Relaxed structures from a DFT study of Nb at the Σ5 (001) twist grain boundary in bcc Mo

They can include metastable forms and reference structures, such as a clean host or a free molecule. Learned potentials proposed many of the starting structures, and made any amorphous part.

A slab (Mo163Nb), relaxed in r2SCAN with the first 32 atoms held:
164
Lattice="9.9636 0 0 0 9.9636 0 0 0 38.3" pbc="T T F"
Mo 6.091 0.108 15.738
Mo 8.925 0.887 15.743
Mo 5.013 2.987 15.703
Mo 1.109 5.09 15.738
Mo 3.943 5.869 15.743
Mo 0.031 7.969 15.703
Mo 1.841 2.189 15.95
Mo 8.189 3.787 15.952
Mo 6.823 7.171 15.95
Mo 3.207 8.769 15.952
Mo 3.747 1.057 17.239
Mo 6.282 4.921 17.241
Mo 8.729 6.039 17.239
Mo 1.3 9.903 17.241
Mo 6.525 2.136 17.725
Mo 3.495 3.86 17.706
Mo 1.543 7.118 17.725
Mo 8.477 8.842 17.706
Mo 9.441 1.721 18.032
Mo 0.591 4.265 18.031
Mo 4.458 6.703 18.032
Mo 5.572 9.247 18.031
Mo 1.653 2.368 19.405
Mo 8.374 3.621 19.4
Mo 6.635 7.35 19.405
Mo 3.392 8.603 19.4
Mo 7.506 0.505 19.589
Mo 4.61 1.551 19.585
Mo 5.417 4.436 19.588
Mo 2.524 5.487 19.589
Mo 9.592 6.533 19.585
Mo 0.435 9.418 19.588
Mo 9.123 1.2 6.496
Mo 1.889 1.714 6.469
Mo 5.21 3.196 6.474
Mo 7.943 3.753 6.494
Mo 1.059 5.267 6.476
Mo 3.948 5.834 6.494
Mo 7.117 7.203 6.493
Mo 9.85 7.777 6.495
Mo 3.144 9.175 6.492
Mo 5.881 9.74 6.493
Mo 4.032 0.994 7.937
Mo 7.001 1.98 7.939
Mo 0.032 2.998 7.934
Nb 3.014 3.966 7.908
Mo 6.018 5.001 7.938
Mo 2.035 6.988 7.938
Mo 5.003 7.944 7.939
Mo 8.991 5.968 7.951
Mo 8.002 8.982 7.951
Mo 1.02 9.943 7.955
Mo 9 0.996 9.539
Mo 2.022 1.981 9.543
Mo 5.027 2.987 9.534
Mo 8.002 3.98 9.547
Mo 1.022 4.992 9.538
Mo 4.019 5.972 9.548
Mo 0.026 7.966 9.536
Mo 3.024 8.966 9.549
Mo 6.007 9.961 9.536
Mo 7.008 6.978 9.551
Mo 4.013 0.994 11.108
Mo 7.001 1.993 11.097
Mo 0.033 2.987 11.097
Mo 3.021 3.979 11.096
Mo 6.017 4.979 11.11
Mo 8.998 5.975 11.111
Mo 2.024 6.976 11.099
Mo 5.014 7.966 11.098
Mo 8.005 8.963 11.103
Mo 1.033 9.961 11.113
Mo 6.007 0.007 12.674
Mo 9.003 0.987 12.675
Mo 2.016 1.994 12.719
Mo 5.016 2.991 12.665
Mo 8.014 3.977 12.719
Mo 1.028 4.99 12.674
Mo 4.019 5.965 12.677
Mo 6.997 6.978 12.722
Mo 0.031 7.967 12.665
Mo 3.032 8.963 12.719
Mo 7.005 2.012 14.229
Mo 0.033 2.988 14.223
Mo 3.025 3.965 14.23
Mo 2.023 6.993 14.23
Mo 5.015 7.97 14.223
Mo 8.007 8.946 14.231
Mo 1.072 0.01 14.261
Mo 3.976 0.984 14.259
Mo 6.052 4.987 14.262
Mo 8.961 5.968 14.261
Mo 2.522 0.504 21.051
Mo 9.5 1.536 21.055
Mo 6.526 2.494 21.066
Mo 3.499 3.496 21.064
Mo 0.528 4.455 21.054
Mo 7.504 5.486 21.051
Mo 4.519 6.518 21.054
Mo 1.544 7.475 21.066
Mo 8.481 8.478 21.064
Mo 5.51 9.437 21.055
Mo 1.528 2.488 22.621
Mo 8.499 3.503 22.622
Mo 6.509 7.47 22.621
Mo 3.517 8.484 22.622
Mo 7.503 0.505 22.658
Mo 4.517 1.502 22.658
Mo 5.509 4.49 22.658
Mo 2.521 5.486 22.658
Mo 9.499 6.483 22.659
Mo 0.527 9.472 22.658
Mo 2.52 0.502 24.197
Mo 9.496 1.506 24.197
Mo 6.511 2.498 24.196
Mo 3.517 3.491 24.203
Mo 0.53 4.489 24.196
Mo 7.502 5.484 24.197
Mo 4.514 6.488 24.197
Mo 1.529 7.479 24.196
Mo 8.499 8.473 24.203
Mo 5.512 9.471 24.196
Mo 7.501 0.508 25.804
Mo 4.521 1.503 25.803
Mo 1.527 2.497 25.782
Mo 8.496 3.492 25.795
Mo 5.511 4.488 25.802
Mo 2.519 5.489 25.804
Mo 9.503 6.484 25.803
Mo 6.509 7.479 25.782
Mo 3.515 8.474 25.795
Mo 0.529 9.47 25.802
Mo 2.521 0.495 27.344
Mo 9.486 1.502 27.342
Mo 6.508 2.497 27.317
Mo 3.528 3.493 27.345
Mo 0.529 4.501 27.341
Mo 7.503 5.477 27.344
Mo 4.504 6.484 27.342
Mo 1.526 7.479 27.317
Mo 8.51 8.475 27.345
Mo 5.511 9.483 27.341
Mo 1.525 2.496 28.899
Mo 6.507 7.478 28.899
Mo 7.483 0.514 28.982
Mo 4.524 1.522 28.984
Mo 8.492 3.475 28.983
Mo 5.53 4.481 28.982
Mo 2.501 5.496 28.982
Mo 9.506 6.504 28.984
Mo 3.51 8.457 28.983
Mo 0.549 9.463 28.982
Mo 6.509 2.499 30.324
Mo 1.526 7.481 30.324
Mo 2.534 0.636 30.422
Mo 9.625 1.488 30.421
Mo 3.388 3.509 30.424
Mo 0.514 4.362 30.42
Mo 7.516 5.617 30.422
Mo 4.644 6.469 30.421
Mo 8.37 8.49 30.424
Mo 5.496 9.344 30.42
Mo 1.525 2.501 31.805
Mo 6.507 7.482 31.806

A slab (Mo163Nb), relaxed in r2SCAN with the first 32 atoms held:
164
Lattice="9.9636 0 0 0 9.9636 0 0 0 38.3" pbc="T T F"
Mo 6.091 0.108 15.738
Mo 8.925 0.887 15.743
Mo 5.013 2.987 15.703
Mo 1.109 5.09 15.738
Mo 3.943 5.869 15.743
Mo 0.031 7.969 15.703
Mo 1.841 2.189 15.95
Mo 8.189 3.787 15.952
Mo 6.823 7.171 15.95
Mo 3.207 8.769 15.952
Mo 3.747 1.057 17.239
Mo 6.282 4.921 17.241
Mo 8.729 6.039 17.239
Mo 1.3 9.903 17.241
Mo 6.525 2.136 17.725
Mo 3.495 3.86 17.706
Mo 1.543 7.118 17.725
Mo 8.477 8.842 17.706
Mo 9.441 1.721 18.032
Mo 0.591 4.265 18.031
Mo 4.458 6.703 18.032
Mo 5.572 9.247 18.031
Mo 1.653 2.368 19.405
Mo 8.374 3.621 19.4
Mo 6.635 7.35 19.405
Mo 3.392 8.603 19.4
Mo 7.506 0.505 19.589
Mo 4.61 1.551 19.585
Mo 5.417 4.436 19.588
Mo 2.524 5.487 19.589
Mo 9.592 6.533 19.585
Mo 0.435 9.418 19.588
Nb 6.108 0.203 6.387
Mo 8.941 0.772 6.506
Mo 2.112 2.223 6.501
Mo 4.869 2.805 6.507
Mo 8.116 4.206 6.497
Mo 0.9 4.765 6.496
Mo 4.146 6.201 6.499
Mo 6.882 6.752 6.505
Mo 0.168 8.18 6.5
Mo 2.924 8.724 6.504
Mo 1.046 0.015 7.947
Mo 4.013 0.993 7.946
Mo 7.019 2.015 7.939
Mo 0.029 2.979 7.947
Mo 3.023 4.006 7.946
Mo 9.005 5.988 7.947
Mo 2.017 6.958 7.948
Mo 8.007 8.959 7.942
Mo 6.003 4.973 7.952
Mo 5.025 7.987 7.96
Mo 6.015 0.009 9.522
Mo 9 0.991 9.537
Mo 2.032 1.997 9.548
Mo 5.012 2.986 9.535
Mo 8.001 3.979 9.544
Mo 1.024 4.98 9.537
Mo 4.023 5.983 9.538
Mo 0.033 7.978 9.532
Mo 7.01 6.97 9.551
Mo 3.021 8.966 9.551
Mo 1.035 0.002 11.111
Mo 4.016 0.996 11.113
Mo 7.006 1.996 11.1
Mo 0.031 2.989 11.102
Mo 3.025 3.982 11.102
Mo 6.016 4.98 11.113
Mo 8.997 5.982 11.113
Mo 2.026 6.979 11.104
Mo 5.018 7.973 11.106
Mo 8.005 8.966 11.1
Mo 6.01 0.01 12.671
Mo 9.002 0.984 12.672
Mo 2.018 1.998 12.72
Mo 5.014 2.987 12.664
Mo 8.014 3.981 12.718
Mo 1.027 4.989 12.676
Mo 4.021 5.971 12.674
Mo 6.998 6.976 12.72
Mo 0.033 7.973 12.663
Mo 3.032 8.961 12.721
Mo 7.006 2.012 14.23
Mo 0.033 2.99 14.225
Mo 3.025 3.965 14.233
Mo 2.025 6.995 14.233
Mo 5.016 7.971 14.226
Mo 8.008 8.948 14.231
Mo 1.071 0.008 14.263
Mo 3.979 0.988 14.262
Mo 6.054 4.992 14.261
Mo 8.96 5.968 14.261
Mo 2.522 0.504 21.051
Mo 9.501 1.537 21.054
Mo 6.526 2.494 21.066
Mo 3.499 3.496 21.064
Mo 0.528 4.455 21.055
Mo 7.504 5.486 21.051
Mo 4.519 6.518 21.055
Mo 1.545 7.476 21.066
Mo 8.481 8.478 21.064
Mo 5.51 9.437 21.054
Mo 1.528 2.488 22.621
Mo 8.499 3.503 22.622
Mo 6.51 7.47 22.621
Mo 3.518 8.485 22.622
Mo 7.503 0.505 22.658
Mo 4.517 1.502 22.658
Mo 5.509 4.49 22.658
Mo 2.521 5.487 22.658
Mo 9.499 6.484 22.658
Mo 0.527 9.472 22.658
Mo 2.521 0.503 24.197
Mo 9.496 1.506 24.197
Mo 6.511 2.498 24.196
Mo 3.518 3.491 24.203
Mo 0.531 4.49 24.196
Mo 7.503 5.485 24.197
Mo 4.514 6.488 24.197
Mo 1.529 7.48 24.196
Mo 8.499 8.473 24.203
Mo 5.513 9.472 24.196
Mo 7.502 0.508 25.804
Mo 4.522 1.503 25.803
Mo 1.528 2.497 25.782
Mo 8.497 3.492 25.795
Mo 5.511 4.489 25.802
Mo 2.52 5.49 25.804
Mo 9.504 6.485 25.803
Mo 6.51 7.479 25.782
Mo 3.515 8.474 25.795
Mo 0.529 9.471 25.802
Mo 2.521 0.495 27.344
Mo 9.487 1.502 27.342
Mo 6.509 2.498 27.317
Mo 3.529 3.493 27.345
Mo 0.53 4.501 27.341
Mo 7.503 5.477 27.344
Mo 4.505 6.484 27.342
Mo 1.527 7.48 27.317
Mo 8.511 8.475 27.345
Mo 5.512 9.483 27.341
Mo 1.526 2.497 28.899
Mo 6.508 7.479 28.899
Mo 7.484 0.515 28.982
Mo 4.525 1.522 28.984
Mo 8.492 3.476 28.982
Mo 5.531 4.482 28.982
Mo 2.502 5.496 28.982
Mo 9.506 6.504 28.984
Mo 3.51 8.457 28.982
Mo 0.549 9.464 28.982
Mo 6.509 2.5 30.324
Mo 1.527 7.482 30.324
Mo 2.534 0.635 30.422
Mo 9.627 1.488 30.421
Mo 3.389 3.51 30.423
Mo 0.514 4.362 30.42
Mo 7.516 5.617 30.422
Mo 4.645 6.47 30.421
Mo 8.371 8.492 30.423
Mo 5.496 9.344 30.42
Mo 1.526 2.501 31.805
Mo 6.508 7.483 31.805

A slab (Mo163Nb), relaxed in r2SCAN with the first 32 atoms held:
164
Lattice="9.9636 0 0 0 9.9636 0 0 0 38.3" pbc="T T F"
Mo 6.091 0.108 15.738
Mo 8.925 0.887 15.743
Mo 5.013 2.987 15.703
Mo 1.109 5.09 15.738
Mo 3.943 5.869 15.743
Mo 0.031 7.969 15.703
Mo 1.841 2.189 15.95
Mo 8.189 3.787 15.952
Mo 6.823 7.171 15.95
Mo 3.207 8.769 15.952
Mo 3.747 1.057 17.239
Mo 6.282 4.921 17.241
Mo 8.729 6.039 17.239
Mo 1.3 9.903 17.241
Mo 6.525 2.136 17.725
Mo 3.495 3.86 17.706
Mo 1.543 7.118 17.725
Mo 8.477 8.842 17.706
Mo 9.441 1.721 18.032
Mo 0.591 4.265 18.031
Mo 4.458 6.703 18.032
Mo 5.572 9.247 18.031
Mo 1.653 2.368 19.405
Mo 8.374 3.621 19.4
Mo 6.635 7.35 19.405
Mo 3.392 8.603 19.4
Mo 7.506 0.505 19.589
Mo 4.61 1.551 19.585
Mo 5.417 4.436 19.588
Mo 2.524 5.487 19.589
Mo 9.592 6.533 19.585
Mo 0.435 9.418 19.588
Mo 6.142 0.281 6.466
Mo 8.892 0.783 6.497
Mo 2.144 2.211 6.498
Mo 4.89 2.774 6.49
Mo 8.146 4.175 6.497
Mo 0.907 4.749 6.489
Mo 4.11 6.115 6.494
Mo 6.967 6.691 6.479
Mo 0.104 8.203 6.491
Mo 2.835 8.765 6.479
Mo 1.037 0.011 7.945
Mo 4.006 0.991 7.938
Mo 7.018 2.014 7.95
Mo 3.032 4.009 7.94
Mo 6.001 4.968 7.943
Mo 2.019 6.955 7.933
Nb 5.024 7.988 7.908
Mo 8.007 8.956 7.936
Mo 0.034 2.971 7.951
Mo 9.009 5.982 7.95
Mo 6.016 0.013 9.53
Mo 9.002 0.989 9.538
Mo 2.029 1.997 9.548
Mo 5.011 2.987 9.534
Mo 1.028 4.981 9.539
Mo 4.019 5.976 9.547
Mo 0.037 7.973 9.531
Mo 8.009 3.987 9.552
Mo 7.015 6.966 9.551
Mo 3.013 8.966 9.55
Mo 1.037 0.001 11.109
Mo 4.016 0.996 11.108
Mo 7.008 1.995 11.099
Mo 0.035 2.989 11.102
Mo 3.026 3.985 11.099
Mo 6.017 4.979 11.113
Mo 8.995 5.979 11.111
Mo 2.022 6.978 11.099
Mo 5.017 7.972 11.098
Mo 8.007 8.963 11.096
Mo 6.01 0.009 12.672
Mo 9.001 0.985 12.674
Mo 2.018 1.998 12.721
Mo 5.014 2.986 12.663
Mo 8.015 3.983 12.721
Mo 1.029 4.99 12.675
Mo 4.022 5.971 12.678
Mo 6.998 6.977 12.721
Mo 0.034 7.973 12.663
Mo 3.033 8.96 12.722
Mo 7.005 2.012 14.23
Mo 0.034 2.989 14.224
Mo 3.026 3.965 14.23
Mo 2.024 6.995 14.231
Mo 5.016 7.971 14.224
Mo 8.008 8.948 14.229
Mo 1.071 0.008 14.261
Mo 3.979 0.988 14.261
Mo 6.054 4.992 14.261
Mo 8.958 5.968 14.26
Mo 2.522 0.504 21.051
Mo 9.501 1.537 21.054
Mo 6.526 2.494 21.066
Mo 3.499 3.496 21.064
Mo 0.528 4.455 21.055
Mo 7.504 5.486 21.051
Mo 4.519 6.518 21.055
Mo 1.544 7.476 21.066
Mo 8.481 8.478 21.064
Mo 5.51 9.437 21.054
Mo 1.528 2.488 22.621
Mo 8.499 3.503 22.622
Mo 6.51 7.47 22.621
Mo 3.518 8.485 22.622
Mo 7.503 0.505 22.658
Mo 4.517 1.502 22.659
Mo 5.509 4.49 22.658
Mo 2.521 5.487 22.658
Mo 9.499 6.484 22.658
Mo 0.527 9.472 22.658
Mo 2.521 0.503 24.197
Mo 9.496 1.506 24.197
Mo 6.511 2.498 24.196
Mo 3.518 3.491 24.203
Mo 0.531 4.49 24.196
Mo 7.503 5.485 24.197
Mo 4.514 6.488 24.197
Mo 1.529 7.48 24.196
Mo 8.499 8.473 24.203
Mo 5.513 9.472 24.196
Mo 7.501 0.508 25.804
Mo 4.522 1.503 25.803
Mo 1.528 2.497 25.782
Mo 8.497 3.492 25.796
Mo 5.511 4.489 25.802
Mo 2.52 5.49 25.804
Mo 9.504 6.485 25.803
Mo 6.509 7.479 25.782
Mo 3.515 8.474 25.796
Mo 0.529 9.471 25.803
Mo 2.521 0.495 27.344
Mo 9.487 1.502 27.342
Mo 6.509 2.498 27.317
Mo 3.529 3.493 27.345
Mo 0.53 4.501 27.341
Mo 7.503 5.477 27.345
Mo 4.505 6.484 27.342
Mo 1.527 7.48 27.317
Mo 8.511 8.475 27.345
Mo 5.511 9.483 27.341
Mo 1.526 2.497 28.899
Mo 6.507 7.479 28.899
Mo 7.484 0.514 28.982
Mo 4.524 1.522 28.984
Mo 8.492 3.476 28.983
Mo 5.531 4.482 28.982
Mo 2.502 5.496 28.982
Mo 9.506 6.504 28.984
Mo 3.51 8.457 28.983
Mo 0.549 9.464 28.982
Mo 6.509 2.5 30.324
Mo 1.527 7.482 30.324
Mo 2.535 0.636 30.422
Mo 9.626 1.488 30.421
Mo 3.388 3.509 30.424
Mo 0.515 4.362 30.42
Mo 7.517 5.618 30.422
Mo 4.644 6.47 30.421
Mo 8.37 8.491 30.424
Mo 5.497 9.344 30.42
Mo 1.525 2.5 31.806
Mo 6.507 7.482 31.806

A slab (Mo163Nb), relaxed in r2SCAN with the first 32 atoms held:
164
Lattice="9.9636 0 0 0 9.9636 0 0 0 38.3" pbc="T T F"
Mo 6.091 0.108 15.738
Mo 8.925 0.887 15.743
Mo 5.013 2.987 15.703
Mo 1.109 5.09 15.738
Mo 3.943 5.869 15.743
Mo 0.031 7.969 15.703
Mo 1.841 2.189 15.95
Mo 8.189 3.787 15.952
Mo 6.823 7.171 15.95
Mo 3.207 8.769 15.952
Mo 3.747 1.057 17.239
Mo 6.282 4.921 17.241
Mo 8.729 6.039 17.239
Mo 1.3 9.903 17.241
Mo 6.525 2.136 17.725
Mo 3.495 3.86 17.706
Mo 1.543 7.118 17.725
Mo 8.477 8.842 17.706
Mo 9.441 1.721 18.032
Mo 0.591 4.265 18.031
Mo 4.458 6.703 18.032
Mo 5.572 9.247 18.031
Mo 1.653 2.368 19.405
Mo 8.374 3.621 19.4
Mo 6.635 7.35 19.405
Mo 3.392 8.603 19.4
Mo 7.506 0.505 19.589
Mo 4.61 1.551 19.585
Mo 5.417 4.436 19.588
Mo 2.524 5.487 19.589
Mo 9.592 6.533 19.585
Mo 0.435 9.418 19.588
Nb 6.217 9.863 6.388
Mo 8.82 1.137 6.508
Mo 2.255 1.877 6.502
Mo 4.768 3.088 6.502
Mo 8.247 3.903 6.501
Mo 0.812 5.1 6.496
Mo 4.234 5.847 6.501
Mo 6.79 7.03 6.512
Mo 0.265 7.86 6.496
Mo 2.8 9.089 6.504
Mo 7.009 1.997 7.942
Mo 0.058 2.985 7.946
Mo 6.028 4.965 7.948
Mo 2.043 6.971 7.944
Mo 5.012 7.969 7.941
Mo 8.03 8.954 7.94
Mo 1.023 0.008 7.95
Mo 4.037 0.985 7.964
Mo 3.009 3.993 7.952
Mo 8.995 5.98 7.953
Mo 9.002 0.994 9.539
Mo 2.037 1.989 9.55
Mo 5.018 2.988 9.536
Mo 8.01 3.977 9.547
Mo 1.027 4.989 9.538
Mo 4.03 5.976 9.537
Mo 7.009 6.974 9.549
Mo 0.031 7.975 9.529
Mo 6.02 9.961 9.523
Mo 3.022 8.964 9.551
Mo 4.019 0.994 11.118
Mo 7.008 1.992 11.101
Mo 0.036 2.988 11.101
Mo 3.028 3.979 11.104
Mo 6.02 4.979 11.109
Mo 8.999 5.98 11.112
Mo 2.031 6.976 11.102
Mo 5.021 7.97 11.101
Mo 8.01 8.964 11.101
Mo 1.037 9.961 11.113
Mo 6.015 0.007 12.672
Mo 9.002 0.988 12.675
Mo 2.021 1.995 12.72
Mo 5.015 2.99 12.666
Mo 8.017 3.979 12.72
Mo 1.028 4.992 12.674
Mo 4.025 5.968 12.672
Mo 6.997 6.978 12.719
Mo 0.035 7.969 12.663
Mo 3.033 8.963 12.72
Mo 7.008 2.012 14.23
Mo 0.035 2.988 14.224
Mo 3.027 3.964 14.232
Mo 2.026 6.993 14.232
Mo 5.017 7.972 14.223
Mo 8.008 8.946 14.229
Mo 1.074 0.007 14.262
Mo 3.978 0.988 14.263
Mo 6.053 4.99 14.262
Mo 8.963 5.968 14.261
Mo 2.523 0.504 21.052
Mo 9.501 1.537 21.055
Mo 6.527 2.494 21.066
Mo 3.5 3.496 21.064
Mo 0.528 4.455 21.055
Mo 7.505 5.486 21.051
Mo 4.519 6.519 21.054
Mo 1.545 7.476 21.066
Mo 8.482 8.478 21.064
Mo 5.51 9.437 21.055
Mo 1.528 2.489 22.621
Mo 8.5 3.504 22.622
Mo 6.51 7.47 22.621
Mo 3.518 8.485 22.622
Mo 7.504 0.505 22.658
Mo 4.518 1.503 22.659
Mo 5.509 4.491 22.658
Mo 2.522 5.487 22.658
Mo 9.499 6.484 22.659
Mo 0.527 9.473 22.658
Mo 2.521 0.504 24.197
Mo 9.497 1.507 24.197
Mo 6.512 2.499 24.196
Mo 3.518 3.492 24.203
Mo 0.531 4.491 24.196
Mo 7.503 5.486 24.197
Mo 4.515 6.489 24.197
Mo 1.53 7.481 24.196
Mo 8.5 8.474 24.203
Mo 5.513 9.473 24.197
Mo 7.502 0.509 25.804
Mo 4.522 1.504 25.803
Mo 1.528 2.498 25.782
Mo 8.498 3.494 25.796
Mo 5.512 4.49 25.803
Mo 2.52 5.491 25.804
Mo 9.504 6.486 25.803
Mo 6.51 7.48 25.782
Mo 3.516 8.475 25.796
Mo 0.53 9.472 25.803
Mo 2.522 0.497 27.345
Mo 9.487 1.504 27.342
Mo 6.509 2.499 27.318
Mo 3.53 3.494 27.345
Mo 0.53 4.503 27.341
Mo 7.504 5.478 27.345
Mo 4.506 6.485 27.342
Mo 1.528 7.481 27.318
Mo 8.511 8.476 27.345
Mo 5.512 9.485 27.341
Mo 1.527 2.498 28.9
Mo 6.508 7.48 28.9
Mo 7.485 0.516 28.982
Mo 4.526 1.524 28.984
Mo 8.493 3.477 28.983
Mo 5.532 4.483 28.982
Mo 2.503 5.498 28.982
Mo 9.507 6.506 28.984
Mo 3.511 8.459 28.983
Mo 0.55 9.465 28.982
Mo 6.51 2.501 30.324
Mo 1.528 7.483 30.324
Mo 2.536 0.637 30.422
Mo 9.627 1.49 30.421
Mo 3.389 3.511 30.424
Mo 0.516 4.363 30.42
Mo 7.518 5.619 30.422
Mo 4.645 6.472 30.421
Mo 8.371 8.493 30.424
Mo 5.498 9.345 30.42
Mo 1.526 2.502 31.806
Mo 6.508 7.484 31.806

A slab (Mo163Nb), relaxed in r2SCAN with the first 32 atoms held:
164
Lattice="9.9636 0 0 0 9.9636 0 0 0 38.3" pbc="T T F"
Mo 6.091 0.108 15.738
Mo 8.925 0.887 15.743
Mo 5.013 2.987 15.703
Mo 1.109 5.09 15.738
Mo 3.943 5.869 15.743
Mo 0.031 7.969 15.703
Mo 1.841 2.189 15.95
Mo 8.189 3.787 15.952
Mo 6.823 7.171 15.95
Mo 3.207 8.769 15.952
Mo 3.747 1.057 17.239
Mo 6.282 4.921 17.241
Mo 8.729 6.039 17.239
Mo 1.3 9.903 17.241
Mo 6.525 2.136 17.725
Mo 3.495 3.86 17.706
Mo 1.543 7.118 17.725
Mo 8.477 8.842 17.706
Mo 9.441 1.721 18.032
Mo 0.591 4.265 18.031
Mo 4.458 6.703 18.032
Mo 5.572 9.247 18.031
Mo 1.653 2.368 19.405
Mo 8.374 3.621 19.4
Mo 6.635 7.35 19.405
Mo 3.392 8.603 19.4
Mo 7.506 0.505 19.589
Mo 4.61 1.551 19.585
Mo 5.417 4.436 19.588
Mo 2.524 5.487 19.589
Mo 9.592 6.533 19.585
Mo 0.435 9.418 19.588
Nb 2.115 2.192 6.391
Mo 6.133 0.213 6.499
Mo 8.901 0.746 6.5
Mo 4.945 2.771 6.509
Mo 8.093 4.221 6.5
Mo 0.879 4.802 6.507
Mo 4.135 6.202 6.495
Mo 6.884 6.763 6.499
Mo 0.157 8.197 6.498
Mo 2.902 8.744 6.505
Mo 4.019 0.989 7.945
Mo 7.021 2.009 7.942
Mo 0.025 2.989 7.941
Mo 3.032 4.008 7.941
Mo 2.018 6.965 7.949
Mo 5.018 7.985 7.942
Mo 7.992 8.95 7.948
Mo 1.037 0.019 7.964
Mo 6.007 4.976 7.952
Mo 9.001 5.999 7.952
Mo 6.007 0.012 9.534
Mo 8.997 0.995 9.538
Mo 2.028 2.002 9.534
Mo 5.012 2.988 9.534
Mo 8.009 3.99 9.548
Mo 1.026 4.984 9.538
Mo 4.016 5.97 9.532
Mo 0.038 7.981 9.534
Mo 7.002 6.971 9.55
Mo 3.024 8.962 9.551
Mo 1.036 0.004 11.117
Mo 4.013 0.999 11.112
Mo 7.006 1.998 11.097
Mo 0.034 2.991 11.101
Mo 3.024 3.984 11.102
Mo 6.013 4.981 11.113
Mo 8.996 5.98 11.113
Mo 2.023 6.979 11.102
Mo 5.015 7.975 11.102
Mo 8.007 8.966 11.101
Mo 6.008 0.011 12.672
Mo 9.001 0.986 12.673
Mo 2.016 1.999 12.719
Mo 5.013 2.986 12.664
Mo 8.015 3.982 12.719
Mo 1.027 4.991 12.674
Mo 4.02 5.969 12.673
Mo 6.997 6.977 12.722
Mo 0.034 7.975 12.664
Mo 3.031 8.961 12.721
Mo 7.005 2.013 14.231
Mo 0.034 2.99 14.224
Mo 3.025 3.965 14.231
Mo 2.024 6.996 14.232
Mo 5.016 7.972 14.226
Mo 8.008 8.948 14.232
Mo 1.07 0.009 14.264
Mo 3.978 0.988 14.262
Mo 6.053 4.994 14.262
Mo 8.957 5.967 14.261
Mo 2.523 0.504 21.051
Mo 9.501 1.537 21.054
Mo 6.527 2.494 21.066
Mo 3.5 3.496 21.064
Mo 0.529 4.455 21.055
Mo 7.505 5.486 21.051
Mo 4.519 6.518 21.055
Mo 1.545 7.476 21.066
Mo 8.482 8.478 21.064
Mo 5.51 9.437 21.054
Mo 1.528 2.488 22.621
Mo 8.5 3.503 22.622
Mo 6.51 7.47 22.621
Mo 3.518 8.485 22.622
Mo 7.504 0.505 22.658
Mo 4.518 1.502 22.658
Mo 5.51 4.49 22.658
Mo 2.522 5.487 22.658
Mo 9.5 6.484 22.658
Mo 0.528 9.472 22.658
Mo 2.522 0.503 24.197
Mo 9.497 1.507 24.197
Mo 6.512 2.498 24.196
Mo 3.518 3.491 24.203
Mo 0.532 4.49 24.196
Mo 7.503 5.485 24.197
Mo 4.515 6.488 24.197
Mo 1.53 7.48 24.196
Mo 8.5 8.473 24.203
Mo 5.513 9.472 24.196
Mo 7.503 0.508 25.804
Mo 4.523 1.503 25.803
Mo 1.529 2.497 25.782
Mo 8.498 3.493 25.795
Mo 5.512 4.489 25.802
Mo 2.521 5.49 25.804
Mo 9.505 6.485 25.803
Mo 6.511 7.479 25.782
Mo 3.516 8.474 25.795
Mo 0.53 9.471 25.802
Mo 2.523 0.495 27.344
Mo 9.488 1.503 27.342
Mo 6.51 2.498 27.317
Mo 3.53 3.493 27.345
Mo 0.531 4.502 27.341
Mo 7.504 5.477 27.345
Mo 4.506 6.484 27.342
Mo 1.528 7.48 27.317
Mo 8.512 8.475 27.345
Mo 5.513 9.483 27.341
Mo 1.527 2.497 28.899
Mo 6.509 7.479 28.899
Mo 7.485 0.515 28.982
Mo 4.526 1.523 28.984
Mo 8.494 3.476 28.983
Mo 5.532 4.482 28.982
Mo 2.503 5.497 28.982
Mo 9.508 6.504 28.984
Mo 3.512 8.458 28.982
Mo 0.55 9.464 28.982
Mo 6.51 2.501 30.324
Mo 1.529 7.483 30.324
Mo 2.537 0.636 30.422
Mo 9.628 1.488 30.421
Mo 3.39 3.51 30.424
Mo 0.516 4.362 30.42
Mo 7.519 5.618 30.422
Mo 4.646 6.471 30.421
Mo 8.372 8.492 30.424
Mo 5.498 9.344 30.42
Mo 1.527 2.501 31.806
Mo 6.509 7.483 31.806
